Relaxed structures from a DFT study of Hf on C's site in C (Fd-3m)

They can include metastable forms and reference structures, such as a clean host or a free molecule. Learned potentials proposed many of the starting structures, and made any amorphous part.

A periodic cell (C215Hf, charge -1, net moment 1 μB), relaxed in HSE06:
216
Lattice="0 0 10.6793 0 -10.6793 0 10.6793 0 0" pbc="T T T"
C 4.22 -6.904 0.23
C 2.01 -4.665 0.23
C 0.438 -10.24 0.444
C 4.009 -10.242 0.441
C 7.576 -10.246 0.445
C 2.226 -8.474 0.446
C 5.831 -8.505 0.446
C 9.341 -8.46 0.445
C 7.569 -6.677 0.442
C 9.341 -4.892 0.442
C 0.399 -3.064 0.446
C 4.004 -3.095 0.446
C 7.569 -3.109 0.445
C 2.221 -1.327 0.441
C 5.792 -1.33 0.444
C 9.333 -1.324 0.445
C 0.439 -6.673 0.452
C 5.79 -4.896 0.452
C 3.115 -9.357 1.335
C 6.7 -9.37 1.331
C 10.209 -9.37 1.338
C 4.948 -7.628 1.304
C 8.455 -7.567 1.335
Hf 3.115 -5.785 1.335
C 6.678 -5.785 1.335
C 10.231 -5.785 1.335
C 8.455 -4.002 1.335
C 1.281 -3.942 1.304
C 3.115 -2.212 1.335
C 6.7 -2.199 1.338
C 10.209 -2.199 1.331
C 1.331 -0.445 1.335
C 4.899 -0.445 1.335
C 8.455 -0.445 1.335
C 1.281 -7.628 1.365
C 4.948 -3.942 1.365
C 2.221 -10.242 2.228
C 5.792 -10.24 2.226
C 9.333 -10.246 2.225
C 0.399 -8.505 2.224
C 4.004 -8.474 2.223
C 7.569 -8.46 2.225
C 5.79 -6.673 2.218
C 9.341 -6.677 2.227
C 0.439 -4.896 2.218
C 7.569 -4.892 2.227
C 2.226 -3.095 2.223
C 5.831 -3.064 2.224
C 9.341 -3.109 2.225
C 0.438 -1.33 2.226
C 4.009 -1.327 2.228
C 7.576 -1.324 2.225
C 2.01 -6.904 2.439
C 4.22 -4.665 2.439
C 1.324 -9.367 3.125
C 4.896 -9.35 3.116
C 8.452 -9.348 3.118
C 6.676 -7.566 3.114
C 10.217 -7.575 3.122
C 8.455 -5.785 3.117
C 6.692 -3.994 3.122
C 10.233 -4.004 3.114
C 1.334 -2.219 3.116
C 4.905 -2.202 3.125
C 8.457 -2.221 3.118
C 3.115 -0.445 3.119
C 6.68 -0.442 3.118
C 10.229 -0.448 3.118
C 3.084 -7.627 3.168
C 1.292 -5.813 3.157
C 4.938 -5.757 3.157
C 3.146 -3.942 3.168
C 0.439 -10.243 4.011
C 4.006 -10.24 4.012
C 7.564 -10.233 4.006
C 5.783 -8.454 4.003
C 9.337 -8.459 4.01
C 0.407 -6.673 4.043
C 3.998 -6.673 4.01
C 7.567 -6.675 4.009
C 2.232 -4.897 4.01
C 5.823 -4.897 4.043
C 9.342 -4.894 4.009
C 0.447 -3.115 4.003
C 7.572 -3.11 4.01
C 2.224 -1.33 4.012
C 5.791 -1.326 4.011
C 9.345 -1.336 4.006
C 2.226 -8.505 4.05
C 4.004 -3.064 4.05
C 3.111 -9.37 4.919
C 6.674 -9.344 4.894
C 10.231 -9.347 4.898
C 1.327 -7.575 4.912
C 4.894 -7.566 4.896
C 8.452 -7.567 4.898
C 3.115 -5.785 4.898
C 6.695 -5.782 4.915
C 10.214 -5.788 4.915
C 1.336 -4.004 4.896
C 4.903 -3.994 4.912
C 8.457 -4.002 4.898
C 3.118 -2.199 4.919
C 6.678 -2.222 4.898
C 10.235 -2.225 4.894
C 1.331 -0.448 4.9
C 4.898 -0.442 4.9
C 8.455 -0.445 4.896
C 2.225 -10.245 5.796
C 5.787 -10.233 5.784
C 9.343 -10.235 5.786
C 0.44 -8.459 5.792
C 4.005 -8.46 5.788
C 7.564 -8.455 5.784
C 2.223 -6.677 5.788
C 5.789 -6.675 5.787
C 9.336 -6.675 5.793
C 0.441 -4.894 5.787
C 4.007 -4.892 5.788
C 7.574 -4.895 5.793
C 2.225 -3.109 5.788
C 5.79 -3.11 5.792
C 9.345 -3.114 5.784
C 0.443 -1.336 5.784
C 4.005 -1.324 5.796
C 7.566 -1.334 5.786
C 1.332 -9.348 6.677
C 4.898 -9.348 6.672
C 8.455 -9.345 6.674
C 3.115 -7.567 6.674
C 6.678 -7.567 6.672
C 10.231 -7.567 6.677
C 1.333 -5.785 6.674
C 4.897 -5.785 6.674
C 8.455 -5.785 6.674
C 3.115 -4.002 6.674
C 6.678 -4.002 6.677
C 10.231 -4.002 6.672
C 1.332 -2.221 6.672
C 4.898 -2.221 6.677
C 8.455 -2.224 6.674
C 3.115 -0.445 6.674
C 6.676 -0.445 6.674
C 10.233 -0.445 6.674
C 0.443 -10.233 7.565
C 4.005 -10.245 7.553
C 7.566 -10.235 7.563
C 2.225 -8.46 7.56
C 5.79 -8.459 7.557
C 9.345 -8.455 7.565
C 0.441 -6.675 7.562
C 4.007 -6.677 7.561
C 7.574 -6.675 7.555
C 2.223 -4.892 7.561
C 5.789 -4.894 7.562
C 9.336 -4.895 7.555
C 0.44 -3.11 7.557
C 4.005 -3.109 7.56
C 7.564 -3.114 7.565
C 2.225 -1.324 7.553
C 5.787 -1.336 7.565
C 9.343 -1.334 7.563
C 3.118 -9.37 8.429
C 4.903 -7.575 8.437
C 6.695 -5.788 8.434
C 10.214 -5.782 8.434
C 1.327 -3.994 8.437
C 3.111 -2.199 8.429
C 1.331 -0.442 8.449
C 4.898 -0.448 8.449
C 6.678 -9.347 8.451
C 10.235 -9.344 8.455
C 1.336 -7.566 8.453
C 8.457 -7.567 8.451
C 3.115 -5.785 8.451
C 4.894 -4.004 8.453
C 8.452 -4.002 8.451
C 6.674 -2.225 8.455
C 10.231 -2.222 8.451
C 8.455 -0.445 8.453
C 2.224 -10.24 9.337
C 5.791 -10.243 9.338
C 9.345 -10.233 9.342
C 0.447 -8.454 9.346
C 4.004 -8.505 9.299
C 7.572 -8.459 9.339
C 2.232 -6.673 9.339
C 5.823 -6.673 9.306
C 9.342 -6.675 9.34
C 0.407 -4.897 9.306
C 3.998 -4.897 9.339
C 7.567 -4.894 9.34
C 2.226 -3.064 9.299
C 5.783 -3.115 9.346
C 9.337 -3.11 9.339
C 0.439 -1.326 9.338
C 4.006 -1.33 9.337
C 7.564 -1.336 9.342
C 1.334 -9.35 10.233
C 4.905 -9.367 10.224
C 8.457 -9.348 10.231
C 3.146 -7.627 10.181
C 6.692 -7.575 10.226
C 10.233 -7.566 10.235
C 1.292 -5.757 10.192
C 4.938 -5.813 10.192
C 8.455 -5.785 10.232
C 6.676 -4.004 10.235
C 10.217 -3.994 10.226
C 3.084 -3.942 10.181
C 1.324 -2.202 10.224
C 4.896 -2.219 10.233
C 8.452 -2.221 10.231
C 3.115 -0.445 10.23
C 6.68 -0.448 10.231
C 10.229 -0.442 10.231

A periodic cell (C215Hf), relaxed in HSE06:
216
Lattice="0 0 10.6793 0 -10.6793 0 10.6793 0 0" pbc="T T T"
C 4.208 -6.878 0.129
C 0.437 -10.243 0.443
C 4.005 -10.241 0.435
C 7.574 -10.244 0.439
C 2.22 -8.467 0.44
C 5.825 -8.494 0.42
C 9.335 -8.463 0.441
C 0.426 -6.685 0.446
C 7.571 -6.675 0.435
C 5.797 -4.889 0.44
C 9.344 -4.894 0.444
C 2.162 -4.832 0.382
C 4.015 -3.096 0.446
C 7.574 -3.107 0.443
C 2.225 -1.335 0.444
C 5.793 -1.326 0.441
C 9.345 -1.335 0.445
C 0.437 -3.107 0.455
C 3.104 -9.356 1.324
C 6.691 -9.361 1.324
C 10.201 -9.375 1.335
C 4.947 -7.617 1.264
C 8.451 -7.566 1.331
C 6.686 -5.774 1.324
C 10.225 -5.787 1.337
C 1.328 -3.998 1.338
C 8.458 -4 1.334
C 3.117 -2.216 1.337
C 6.705 -2.192 1.335
C 10.229 -2.22 1.336
C 1.33 -0.449 1.334
C 4.896 -0.441 1.331
C 8.457 -0.448 1.334
C 1.246 -7.628 1.352
C 4.959 -3.916 1.352
Hf 3.369 -6.039 1.589
C 2.215 -10.241 2.225
C 5.785 -10.231 2.218
C 9.328 -10.247 2.223
C 0.382 -8.51 2.222
C 3.985 -8.468 2.204
C 7.561 -8.455 2.218
C 5.798 -6.654 2.204
C 9.333 -6.677 2.227
C 0.426 -4.896 2.235
C 7.571 -4.885 2.225
C 2.226 -3.096 2.235
C 5.84 -3.052 2.222
C 9.343 -3.109 2.228
C 0.439 -1.333 2.228
C 4.007 -1.324 2.227
C 7.577 -1.319 2.223
C 1.909 -6.878 2.428
C 4.208 -4.579 2.428
C 1.311 -9.367 3.12
C 4.888 -9.338 3.108
C 8.445 -9.346 3.115
C 6.668 -7.558 3.108
C 10.203 -7.576 3.126
C 8.451 -5.781 3.116
C 6.697 -3.981 3.12
C 10.226 -4.001 3.119
C 1.331 -2.217 3.119
C 4.906 -2.193 3.126
C 8.458 -2.216 3.117
C 3.111 -0.441 3.116
C 6.677 -0.435 3.115
C 10.226 -0.449 3.117
C 3.044 -7.617 3.167
C 1.246 -5.802 3.179
C 4.947 -5.714 3.167
C 3.132 -3.916 3.179
C 0.432 -10.244 4.011
C 3.999 -10.231 4.005
C 7.56 -10.229 4.003
C 2.2 -8.494 4.045
C 9.327 -8.459 4.009
C 5.776 -8.445 3.996
C 3.985 -6.654 4.018
C 7.561 -6.668 4.005
C 2.22 -4.889 4.017
C 5.825 -4.87 4.045
C 9.335 -4.891 4.013
C 0.442 -3.112 4.007
C 7.574 -3.102 4.011
C 2.221 -1.326 4.013
C 5.789 -1.318 4.009
C 9.343 -1.334 4.008
C 0.382 -6.671 4.06
C 4.002 -3.052 4.06
C 3.104 -9.361 4.911
C 6.669 -9.339 4.889
C 10.224 -9.347 4.897
C 1.311 -7.57 4.917
C 4.888 -7.558 4.888
C 8.445 -7.565 4.896
C 3.104 -5.774 4.906
C 6.691 -5.774 4.911
C 10.201 -5.785 4.925
C 1.33 -4 4.902
C 4.9 -3.981 4.917
C 8.456 -3.998 4.901
C 3.115 -2.192 4.925
C 6.678 -2.215 4.897
C 10.233 -2.224 4.899
C 1.328 -0.447 4.901
C 4.895 -0.435 4.896
C 8.452 -0.442 4.895
C 2.219 -10.244 5.794
C 5.784 -10.229 5.78
C 9.34 -10.236 5.786
C 0.432 -8.461 5.794
C 3.999 -8.455 5.781
C 7.56 -8.453 5.78
C 2.215 -6.675 5.791
C 5.785 -6.668 5.781
C 9.328 -6.673 5.797
C 0.437 -4.893 5.793
C 4.005 -4.885 5.791
C 7.574 -4.889 5.794
C 2.223 -3.107 5.793
C 5.791 -3.102 5.794
C 9.346 -3.112 5.789
C 0.442 -1.337 5.789
C 4.003 -1.319 5.797
C 7.566 -1.331 5.786
C 1.328 -9.351 6.676
C 4.895 -9.346 6.665
C 8.452 -9.345 6.672
C 3.111 -7.566 6.67
C 6.677 -7.565 6.665
C 10.226 -7.567 6.678
C 1.33 -5.784 6.678
C 4.896 -5.781 6.67
C 8.457 -5.783 6.677
C 3.114 -4 6.678
C 6.681 -3.998 6.676
C 10.234 -4.002 6.68
C 1.332 -2.225 6.68
C 4.898 -2.216 6.678
C 8.456 -2.223 6.676
C 3.114 -0.448 6.677
C 6.675 -0.442 6.672
C 10.232 -0.447 6.676
C 4.003 -10.247 7.548
C 5.789 -8.459 7.547
C 7.577 -6.673 7.548
C 0.442 -10.239 7.566
C 7.566 -10.236 7.56
C 2.221 -8.463 7.555
C 9.343 -8.458 7.563
C 0.439 -6.677 7.563
C 4.007 -6.677 7.553
C 2.225 -4.894 7.564
C 5.793 -4.891 7.555
C 9.345 -4.895 7.565
C 0.446 -3.116 7.569
C 4.008 -3.109 7.563
C 7.569 -3.112 7.566
C 2.225 -1.335 7.565
C 5.788 -1.334 7.563
C 9.346 -1.336 7.566
C 3.115 -9.375 8.421
C 6.678 -9.347 8.444
C 1.331 -7.569 8.446
C 4.906 -7.576 8.423
C 8.458 -7.567 8.446
C 3.117 -5.787 8.445
C 6.705 -5.785 8.421
C 10.229 -5.786 8.449
C 4.899 -4.001 8.446
C 3.116 -2.22 8.449
C 4.898 -0.449 8.446
C 10.233 -9.348 8.453
C 1.337 -4.007 8.456
C 8.46 -4.002 8.454
C 6.679 -2.224 8.453
C 10.237 -2.227 8.457
C 1.332 -0.451 8.454
C 8.456 -0.447 8.452
C 2.223 -10.243 9.336
C 5.791 -10.244 9.331
C 9.346 -10.239 9.342
C 0.442 -8.457 9.341
C 4.002 -8.51 9.281
C 7.574 -8.461 9.331
C 2.226 -6.685 9.326
C 5.84 -6.671 9.281
C 9.343 -6.677 9.339
C 0.437 -4.905 9.336
C 4.015 -4.896 9.326
C 7.574 -4.893 9.336
C 2.235 -3.107 9.336
C 5.788 -3.112 9.341
C 9.349 -3.116 9.345
C 0.446 -1.34 9.345
C 4.008 -1.333 9.339
C 7.569 -1.337 9.342
C 3.132 -7.628 10.146
C 4.959 -5.802 10.146
C 1.33 -9.352 10.229
C 4.9 -9.367 10.21
C 8.456 -9.351 10.227
C 6.697 -7.57 10.21
C 10.226 -7.569 10.231
C 1.328 -5.788 10.227
C 8.458 -5.784 10.229
C 3.118 -3.998 10.227
C 6.682 -4 10.229
C 10.236 -4.007 10.236
C 1.337 -2.227 10.236
C 4.899 -2.217 10.231
C 8.46 -2.225 10.232
C 10.234 -0.451 10.232
C 3.114 -0.449 10.229
C 6.681 -0.447 10.227

A periodic cell (C215Hf, charge +1, net moment 1 μB), relaxed in HSE06:
216
Lattice="0 0 10.6793 0 -10.6793 0 10.6793 0 0" pbc="T T T"
C 3.999 -10.241 0.445
C 2.237 -8.452 0.449
C 5.768 -8.466 0.424
C 4.005 -6.671 0.44
C 7.581 -6.656 0.428
C 2.238 -4.883 0.446
C 5.783 -4.893 0.439
C 9.353 -4.885 0.448
C 0.451 -3.116 0.448
C 3.996 -3.126 0.444
C 7.563 -3.121 0.446
C 5.741 -1.382 0.44
C 2.229 -1.34 0.448
C 0.468 -10.237 0.457
C 0.502 -6.624 0.458
C 9.347 -1.351 0.453
C 7.409 -10.49 0.6
C 9.681 -8.234 0.723
C 3.12 -9.347 1.337
C 4.898 -7.566 1.33
C 3.124 -5.78 1.337
C 6.677 -5.786 1.332
C 10.256 -5.759 1.346
C 1.344 -3.999 1.339
C 4.894 -4.009 1.335
C 8.458 -4.005 1.337
C 3.115 -2.23 1.337
C 6.668 -2.246 1.342
C 10.24 -2.231 1.339
C 4.88 -0.46 1.336
C 1.346 -0.45 1.342
C 6.643 -9.391 1.367
C 10.328 -9.344 1.417
C 1.369 -7.554 1.353
C 8.513 -7.51 1.404
C 8.447 -0.515 1.386
C 2.237 -10.238 2.234
C 9.354 -10.242 2.246
C 4.009 -8.458 2.225
C 7.585 -8.466 2.242
C 2.244 -6.667 2.233
C 5.791 -6.68 2.218
C 0.459 -4.881 2.234
C 4.01 -4.895 2.224
C 7.57 -4.893 2.226
C 2.228 -3.114 2.228
C 5.782 -3.125 2.227
C 9.349 -3.12 2.233
C 0.45 -1.338 2.229
C 4 -1.343 2.229
C 5.757 -10.249 2.252
C 0.515 -8.453 2.291
C 9.373 -6.625 2.275
C 7.569 -1.382 2.268
C 4.885 -9.351 3.125
C 8.466 -9.352 3.129
C 1.371 -9.346 3.149
C 3.125 -7.562 3.118
C 6.68 -7.566 3.112
C 10.26 -7.555 3.145
C 1.345 -5.779 3.121
C 4.899 -5.786 3.111
C 8.463 -5.763 3.136
C 3.118 -4.005 3.116
C 6.674 -4.009 3.116
C 10.241 -4 3.122
C 1.338 -2.225 3.119
C 4.894 -2.23 3.116
C 8.455 -2.249 3.139
C 3.117 -0.45 3.119
C 6.673 -0.46 3.129
C 10.242 -0.452 3.126
C 0.455 -10.237 4.016
C 4 -10.238 4.01
C 7.565 -10.241 4.01
C 2.242 -8.454 4.019
C 5.784 -8.458 4.001
C 9.355 -8.452 4.015
C 0.459 -6.665 4.02
C 4.009 -6.673 4.001
C 7.569 -6.671 4.004
C 2.229 -4.891 4.007
C 5.785 -4.895 4
C 9.35 -4.882 4.017
C 0.448 -3.112 4.01
C 4.005 -3.116 4.005
C 7.566 -3.126 4.014
C 2.225 -1.337 4.008
C 5.781 -1.343 4.009
C 9.347 -1.342 4.014
C 3.115 -9.345 4.895
C 6.672 -9.347 4.889
C 10.24 -9.345 4.9
C 1.343 -7.561 4.901
C 4.891 -7.562 4.884
C 8.457 -7.561 4.893
C 3.117 -5.782 4.893
C 6.673 -5.78 4.886
C 10.241 -5.777 4.9
C 1.337 -4.002 4.897
C 4.894 -4.005 4.891
C 8.456 -4.001 4.898
C 3.114 -2.226 4.895
C 6.672 -2.23 4.895
C 10.237 -2.226 4.901
C 4.89 -0.45 4.893
C 1.337 -0.448 4.9
C 8.456 -0.45 4.897
C 2.227 -10.235 5.783
C 5.775 -10.238 5.773
C 9.345 -10.236 5.783
C 0.45 -8.453 5.784
C 3.991 -8.454 5.767
C 7.56 -8.452 5.773
C 2.225 -6.67 5.785
C 5.776 -6.667 5.766
C 9.347 -6.667 5.779
C 0.447 -4.89 5.789
C 4.002 -4.891 5.78
C 7.563 -4.883 5.772
C 2.224 -3.113 5.786
C 5.781 -3.114 5.781
C 9.344 -3.115 5.786
C 0.446 -1.336 5.788
C 4.001 -1.337 5.784
C 7.562 -1.34 5.781
C 4.86 -9.346 6.638
C 6.657 -7.554 6.64
C 8.454 -5.76 6.649
C 1.342 -9.344 6.667
C 8.45 -9.345 6.663
C 3.109 -7.561 6.666
C 10.236 -7.56 6.668
C 1.335 -5.781 6.675
C 4.889 -5.779 6.665
C 3.112 -4.002 6.672
C 6.671 -3.999 6.666
C 10.236 -4.001 6.676
C 1.333 -2.224 6.676
C 4.89 -2.225 6.671
C 8.453 -2.23 6.668
C 3.109 -0.448 6.672
C 6.668 -0.45 6.663
C 10.234 -0.445 6.673
C 7.553 -10.237 7.542
C 5.718 -8.453 7.494
C 9.343 -8.453 7.544
C 7.552 -6.624 7.507
C 0.459 -10.229 7.55
C 3.993 -10.237 7.555
C 2.225 -8.453 7.559
C 0.446 -6.674 7.564
C 3.99 -6.665 7.551
C 2.221 -4.89 7.563
C 5.775 -4.881 7.551
C 9.343 -4.889 7.561
C 0.444 -3.112 7.566
C 4 -3.112 7.561
C 7.561 -3.116 7.558
C 2.222 -1.336 7.564
C 5.78 -1.338 7.56
C 9.337 -1.346 7.552
C 3.11 -9.345 8.449
C 6.593 -9.344 8.361
C 10.251 -9.35 8.437
C 4.864 -7.556 8.429
C 8.433 -7.521 8.379
C 3.11 -5.777 8.448
C 6.663 -5.759 8.433
C 4.887 -4 8.448
C 6.67 -2.231 8.449
C 4.883 -0.452 8.446
C 8.452 -0.457 8.441
C 1.341 -7.56 8.453
C 10.237 -5.783 8.452
C 1.333 -4.001 8.453
C 8.454 -4.001 8.45
C 3.109 -2.226 8.451
C 10.233 -2.224 8.456
C 1.336 -0.445 8.455
C 7.287 -8.235 9.008
C 9.42 -10.31 9.269
C 2.227 -10.236 9.344
C 5.763 -10.242 9.335
C 0.465 -8.453 9.346
C 3.995 -8.452 9.334
C 2.23 -6.667 9.342
C 9.341 -6.665 9.348
C 5.734 -6.625 9.316
C 0.449 -4.889 9.345
C 3.992 -4.882 9.339
C 7.561 -4.885 9.335
C 2.224 -3.115 9.345
C 5.777 -3.12 9.34
C 9.345 -3.115 9.344
C 7.557 -1.351 9.341
C 3.996 -1.343 9.342
C 0.457 -1.346 9.352
C 4.881 -9.352 10.222
C 1.347 -9.345 10.239
C 3.117 -7.561 10.232
C 6.605 -7.511 10.175
C 1.361 -5.76 10.235
C 4.874 -5.763 10.226
C 8.461 -5.771 10.228
C 3.111 -4.001 10.233
C 6.672 -4.005 10.231
C 10.239 -4.001 10.235
C 1.342 -2.23 10.235
C 4.871 -2.249 10.233
C 8.454 -2.231 10.235
C 6.623 -0.515 10.241
C 10.248 -0.457 10.237
C 3.112 -0.45 10.233
C 10.31 -7.521 10.256
Hf 8.278 -9.027 10.412

A periodic cell (C215Hf), relaxed in HSE06:
216
Lattice="0 0 10.6793 0 -10.6793 0 10.6793 0 0" pbc="T T T"
C 3.999 -10.243 0.444
C 2.237 -8.45 0.446
C 5.772 -8.473 0.424
C 4.009 -6.672 0.438
C 7.586 -6.659 0.424
C 0.509 -6.617 0.441
C 2.242 -4.88 0.442
C 5.785 -4.896 0.438
C 9.356 -4.886 0.444
C 0.451 -3.115 0.447
C 3.993 -3.129 0.442
C 7.563 -3.124 0.446
C 5.73 -1.396 0.441
C 2.228 -1.339 0.447
C 0.464 -10.231 0.454
C 9.344 -1.352 0.454
C 7.362 -10.549 0.647
C 9.661 -8.25 0.647
C 3.12 -9.347 1.335
C 1.367 -7.551 1.345
C 4.902 -7.569 1.327
C 3.126 -5.781 1.334
C 6.682 -5.789 1.327
C 10.259 -5.76 1.339
C 1.344 -3.999 1.336
C 4.894 -4.013 1.334
C 8.459 -4.007 1.335
C 6.664 -2.255 1.345
C 3.112 -2.232 1.336
C 10.239 -2.231 1.338
C 4.873 -0.467 1.339
C 1.344 -0.447 1.338
C 6.623 -9.413 1.386
C 10.324 -9.325 1.398
C 8.526 -7.51 1.386
C 8.438 -0.532 1.398
C 2.235 -10.236 2.232
C 9.351 -10.238 2.236
C 4.009 -8.459 2.224
C 7.586 -8.473 2.237
C 2.243 -6.668 2.228
C 5.795 -6.682 2.215
C 0.459 -4.883 2.23
C 4.011 -4.898 2.223
C 7.572 -4.896 2.224
C 2.227 -3.114 2.227
C 5.781 -3.13 2.228
C 9.349 -3.122 2.232
C 0.449 -1.336 2.227
C 3.996 -1.346 2.23
C 5.746 -10.258 2.264
C 0.509 -8.456 2.279
C 9.37 -6.633 2.264
C 7.569 -1.396 2.279
C 4.879 -9.354 3.13
C 8.466 -9.353 3.125
C 1.369 -9.342 3.144
C 3.126 -7.563 3.115
C 6.682 -7.569 3.107
C 10.259 -7.557 3.136
C 1.346 -5.78 3.116
C 4.901 -5.788 3.108
C 8.466 -5.766 3.13
C 3.118 -4.006 3.114
C 6.675 -4.013 3.115
C 10.243 -4.001 3.12
C 8.455 -2.256 3.144
C 1.337 -2.224 3.118
C 4.893 -2.233 3.117
C 3.114 -0.45 3.12
C 6.67 -0.467 3.136
C 10.24 -0.448 3.121
C 0.454 -10.234 4.012
C 3.996 -10.238 4.013
C 7.565 -10.243 4.01
C 2.242 -8.454 4.016
C 5.785 -8.459 4
C 9.356 -8.452 4.01
C 0.459 -6.667 4.013
C 4.011 -6.674 3.999
C 7.572 -6.672 4
C 2.23 -4.892 4.005
C 5.787 -4.898 3.999
C 9.351 -4.883 4.013
C 0.449 -3.111 4.008
C 4.004 -3.117 4.005
C 7.567 -3.129 4.016
C 2.224 -1.336 4.008
C 5.779 -1.346 4.013
C 9.347 -1.341 4.012
C 3.113 -9.344 4.896
C 6.674 -9.347 4.89
C 10.241 -9.344 4.897
C 1.344 -7.56 4.897
C 4.894 -7.563 4.884
C 8.459 -7.561 4.89
C 3.118 -5.782 4.891
C 6.675 -5.781 4.884
C 10.243 -5.777 4.895
C 1.338 -4.001 4.895
C 4.895 -4.006 4.891
C 8.457 -4 4.896
C 3.114 -2.226 4.895
C 6.673 -2.232 4.897
C 10.238 -2.223 4.899
C 4.89 -0.45 4.895
C 1.336 -0.446 4.899
C 8.456 -0.448 4.897
C 2.225 -10.232 5.784
C 5.777 -10.236 5.774
C 9.346 -10.233 5.783
C 3.993 -8.454 5.767
C 7.563 -8.45 5.772
C 0.451 -8.45 5.782
C 2.227 -6.67 5.782
C 5.781 -6.668 5.766
C 9.349 -6.664 5.774
C 0.448 -4.889 5.785
C 4.004 -4.892 5.779
C 7.567 -4.88 5.767
C 2.224 -3.112 5.785
C 5.782 -3.114 5.782
C 9.345 -3.113 5.784
C 0.445 -1.332 5.788
C 4.001 -1.336 5.785
C 7.563 -1.339 5.782
C 4.865 -9.342 6.64
C 6.664 -7.551 6.642
C 8.455 -5.752 6.64
C 1.341 -9.342 6.668
C 8.453 -9.34 6.664
C 3.112 -7.56 6.665
C 10.239 -7.558 6.665
C 1.337 -5.779 6.672
C 4.893 -5.78 6.663
C 3.114 -4.001 6.671
C 6.673 -3.999 6.665
C 10.238 -3.997 6.673
C 1.334 -2.221 6.676
C 4.892 -2.224 6.672
C 8.454 -2.228 6.668
C 3.11 -0.446 6.673
C 6.671 -0.447 6.665
C 10.233 -0.441 6.675
C 7.555 -10.231 7.545
C 5.73 -8.456 7.5
C 9.344 -8.442 7.545
C 7.569 -6.617 7.5
C 0.454 -10.222 7.555
C 3.997 -10.234 7.555
C 2.228 -8.45 7.558
C 0.449 -6.67 7.561
C 3.996 -6.667 7.551
C 2.224 -4.889 7.561
C 5.779 -4.883 7.551
C 9.347 -4.884 7.555
C 0.445 -3.108 7.564
C 4.001 -3.111 7.561
C 7.563 -3.115 7.558
C 2.221 -1.332 7.564
C 5.783 -1.336 7.561
C 9.335 -1.341 7.555
C 3.112 -9.344 8.448
C 6.612 -9.325 8.365
C 10.242 -9.339 8.446
C 1.344 -7.558 8.45
C 4.873 -7.557 8.429
C 8.438 -7.499 8.365
C 3.114 -5.777 8.446
C 6.67 -5.76 8.429
C 10.24 -5.776 8.448
C 4.89 -4.001 8.446
C 8.456 -3.999 8.448
C 6.671 -2.231 8.45
C 8.452 -0.45 8.446
C 4.888 -0.448 8.448
C 1.336 -3.997 8.451
C 3.11 -2.223 8.451
C 10.233 -2.221 8.456
C 1.334 -0.441 8.456
C 7.362 -8.25 9.027
C 9.408 -10.295 9.281
C 2.226 -10.233 9.343
C 5.773 -10.238 9.338
C 3.999 -8.452 9.333
C 0.464 -8.442 9.344
C 2.235 -6.664 9.339
C 9.351 -6.66 9.338
C 5.746 -6.633 9.318
C 0.454 -4.884 9.341
C 3.996 -4.883 9.338
C 7.565 -4.886 9.333
C 2.225 -3.113 9.343
C 5.777 -3.122 9.339
C 9.346 -3.113 9.343
C 7.555 -1.352 9.344
C 3.997 -1.341 9.341
C 0.454 -1.341 9.353
C 4.885 -9.353 10.223
C 1.345 -9.34 10.236
C 3.12 -7.561 10.229
C 6.623 -7.51 10.163
C 1.369 -5.752 10.234
C 4.879 -5.766 10.222
C 8.466 -5.772 10.223
C 3.113 -4 10.232
C 6.674 -4.007 10.229
C 10.241 -3.999 10.232
C 4.865 -2.256 10.234
C 1.341 -2.228 10.234
C 8.453 -2.232 10.236
C 10.242 -0.45 10.236
C 3.112 -0.448 10.232
C 10.324 -7.499 10.251
C 6.612 -0.532 10.251
Hf 8.201 -9.088 10.488
